Relaxed surfaces of Cu2ZnSiTe4 (I-42m)

Miller indices refer to the conventional cell with roughly a = 6.0 Å, c = 11.9 Å. A slab's termination, or an adsorbate's site, needn't be the most stable one. Unless it was free, the lattice is the bulk crystal's, which may come from another functional.

A (001) slab (6 Cu, 3 Si, 12 Te and 3 Zn atoms), relaxed in r2SCAN with the first 12 atoms held:
24
Lattice="5.9772 0 0 0 5.9772 0 0 0 30.6826" pbc="T T F"
Te 4.532 1.445 11.648
Te 1.445 4.532 11.648
Cu 2.989 0 13.082
Cu 0 2.989 13.082
Te 1.544 1.544 14.516
Te 4.434 4.434 14.516
Zn 0 0 16.058
Si 2.989 2.989 16.058
Te 4.434 1.544 17.6
Te 1.544 4.434 17.6
Cu 2.989 0 19.035
Cu 0 2.989 19.035
Cu 2.989 0 7.4
Cu 0 2.989 7.4
Te 1.563 1.563 8.447
Te 4.414 4.414 8.447
Si 0 0 10.036
Zn 2.989 2.989 10.202
Te 1.447 1.447 20.445
Te 4.53 4.53 20.445
Si 0 0 22.03
Zn 2.989 2.989 22.076
Te 4.559 1.418 23.536
Te 1.418 4.559 23.536

A (103) slab (8 Cu, 4 Si, 16 Te and 4 Zn atoms), relaxed in r2SCAN with the first 12 atoms held:
32
Lattice="5.9772 0 0 -2.9886 10.7617 0 0 0 27.1427" pbc="T T F"
Zn 2.989 0.802 11.262
Te 4.532 2.941 11.693
Cu 2.989 4.938 12.089
Te -1.544 7.017 12.43
Si 2.989 9.074 12.915
Te 1.445 0.369 13.401
Cu 0 2.448 13.742
Te 1.544 4.446 14.137
Zn 0 6.584 14.568
Te 1.544 8.723 14.999
Cu 0 10.72 15.395
Te 4.434 2.038 15.736
Te 4.877 3.779 7.444
Te -1.281 7.953 7.945
Cu 3.13 2.238 8.032
Zn 3.518 5.803 8.544
Te 1.344 1.091 9.166
Cu -2.631 9.482 9.286
Si 0.078 3.283 9.647
Te 1.429 5.405 10.12
Cu -0.253 7.439 10.233
Te 1.452 9.351 10.875
Si 2.97 4.073 16.238
Te -1.601 6.174 16.677
Cu 2.855 8.197 17.168
Te -1.494 10.199 17.417
Zn 0.051 1.743 17.879
Cu 0.387 5.835 18.119
Te 1.711 3.72 18.4
Si 0.503 9.947 18.883
Te 1.471 7.743 19.305
Te 4.544 1.06 19.973
